Relaxed structures from a DFT study of these cases:
- bis(2,4-dimethylpentadienyl)ruthenium adsorbed on β-Si3N4(0001) with 6.0 OH and 6.0 NH per nm²
- the reaction O-H* + Ru(dmpd)2 → O-Ru(dmpd)* + Hdmpd (Ru(dmpd)2 = bis(2,4-dimethylpentadienyl)ruthenium) on β-Si3N4(0001) with 6.0 OH and 6.0 NH per nm²
- the reaction N-H* + Ru(dmpd)2 → N-Ru(dmpd)* + Hdmpd (Ru(dmpd)2 = bis(2,4-dimethylpentadienyl)ruthenium) on β-Si3N4(0001) with 6.0 OH and 6.0 NH per nm²

They can include metastable forms and reference structures, such as a clean host or a free molecule. Learned potentials proposed many of the starting structures, and made any amorphous part.

A slab (C7H46N60O9RuSi45), relaxed in r2SCAN+rVV10 with the first 60 atoms held:
168
Lattice="13.1581 0 0 -6.5791 11.3953 0 0 0 30" pbc="T T F"
H 10.907 0.976 6
H 6.859 1.361 6
H 1.971 1.461 6
H 4.328 4.775 6
H 0.28 5.159 6
H 8.55 5.26 6
H -2.251 8.573 6
H 6.859 8.958 6
H 1.971 9.058 6
H 4.546 1.866 6.36
H -0.657 2.727 6.36
H 9.268 3.005 6.359
H -2.033 5.664 6.36
H 5.922 6.525 6.36
H 2.69 6.803 6.359
H 4.546 9.463 6.36
H -0.657 10.323 6.36
H -3.89 10.602 6.359
N 8.772 0 7.197
Si 10.487 0.212 7.197
Si 7.731 1.378 7.197
Si 1.52 2.207 7.197
N -0.203 2.392 7.197
N 4.609 2.426 7.197
N 8.752 2.779 7.197
N 2.193 3.798 7.197
Si 3.908 4.011 7.197
Si 1.152 5.177 7.197
Si 8.099 6.006 7.197
N -1.97 6.225 7.197
N 6.376 6.19 7.197
N 2.173 6.577 7.197
N -4.386 7.597 7.197
Si -2.672 7.809 7.197
Si 7.731 8.975 7.197
Si 1.52 9.804 7.197
N -0.203 9.989 7.197
N 4.609 10.023 7.197
N -4.406 10.375 7.197
N 4.386 0 8.649
N 10.985 1.02 8.649
N 1.97 1.372 8.649
N 6.782 1.406 8.649
Si 5.059 1.591 8.649
Si -1.152 2.42 8.649
Si 9.251 3.586 8.649
N -2.193 3.798 8.649
N 4.406 4.818 8.649
N 0.203 5.205 8.649
N 8.549 5.171 8.649
Si -1.52 5.39 8.649
Si 5.427 6.218 8.649
Si 2.672 7.384 8.649
N 4.386 7.597 8.649
N -2.173 8.617 8.649
N 1.97 8.969 8.649
N 6.782 9.003 8.649
Si 5.059 9.188 8.649
Si -1.152 10.017 8.649
Si -3.908 11.183 8.649
N 8.772 0.004 10.118
Si 10.491 0.2 10.097
Si 7.738 1.392 10.102
Si 1.508 2.212 10.1
N -0.218 2.401 10.097
N 4.617 2.412 10.098
N 8.766 2.793 10.1
N 2.194 3.804 10.142
Si 3.916 3.994 10.097
Si 1.159 5.193 10.102
Si 8.083 6.005 10.097
N -1.958 6.213 10.102
N 6.356 6.186 10.099
N 2.182 6.593 10.1
N 8.771 7.592 10.114
Si -2.669 7.8 10.102
Si 7.736 8.981 10.096
Si 1.506 9.808 10.098
N -0.22 9.989 10.102
N 4.614 10.008 10.097
N -4.399 10.384 10.101
N 10.999 0.998 11.545
N 1.966 1.394 11.545
N 4.41 4.793 11.55
N 8.519 5.173 11.549
N 1.973 8.989 11.543
N 6.786 8.976 11.534
N 4.385 0.003 11.639
N 6.8 1.432 11.554
Si 5.08 1.58 11.56
Si -1.164 2.41 11.557
Si 9.243 3.601 11.565
N 0.225 5.22 11.561
Si -1.502 5.393 11.566
Si 5.41 6.208 11.557
Si 2.661 7.411 11.56
N -2.192 8.61 11.554
Si 5.075 9.179 11.556
Si -1.165 10.005 11.57
Si -3.915 11.199 11.566
N -2.193 3.805 11.666
N 4.38 7.594 11.661
N -0.148 9.975 12.933
N -4.462 10.358 12.942
Si 10.473 0.222 13.01
Si 7.722 1.349 13.03
Si 1.542 2.175 13.027
N -0.158 2.429 12.954
N 4.559 2.44 12.962
N 8.76 2.728 12.968
Si 3.906 4.022 13.02
Si 1.146 5.172 13.036
Si 8.114 6.022 13.009
N 6.407 6.226 12.969
N -2.024 6.265 12.964
N 2.182 6.531 12.964
Si -2.703 7.849 13.021
Si 7.72 8.978 13.005
Si 1.534 9.816 13.016
N 4.576 10.041 12.965
N 8.78 0.001 13.147
N 8.755 7.608 13.143
N 2.196 3.802 13.287
H 4.105 1.804 13.619
H 9.533 2.632 13.626
H -0.465 3.137 13.621
H -2.499 5.643 13.618
H 2.951 6.465 13.629
H 6.121 6.973 13.602
H 4.103 9.421 13.622
H -0.632 10.165 13.803
H -4.379 10.931 13.785
H 5.331 5.261 14.095
H 11.869 1.399 14.207
H 8.46 4.234 14.217
H -0.608 5.812 14.152
H 6.026 9.581 14.241
O 10.953 1.089 14.31
O 2.054 1.366 14.325
H 6.033 1.979 14.271
O 4.431 4.918 14.277
O 0.122 5.182 14.31
O 8.634 5.187 14.313
H 1.827 8.058 14.29
O -2.171 8.651 14.349
O 6.755 8.943 14.325
O 2.067 8.996 14.327
O 6.774 1.36 14.352
H -2.861 8.849 14.985
Ru 2.088 2.845 15.704
H 3.168 6.175 16.031
H 1.41 6.294 16.297
H 4.363 4.188 16.501
H 12.524 1.059 16.61
H -1.187 2.745 16.594
C 2.356 5.964 16.728
H 1.625 0.503 17.026
C 3.52 3.705 16.985
C -0.587 2.012 17.137
C 2.339 4.501 17.074
H 0.214 4.505 17.15
C 1.911 1.516 17.3
C 0.836 2.46 17.316
C 1.087 3.876 17.298
H 2.545 6.552 17.631
H 3.805 3.018 17.772
H 2.727 1.556 18.011
H -1.053 1.862 18.117
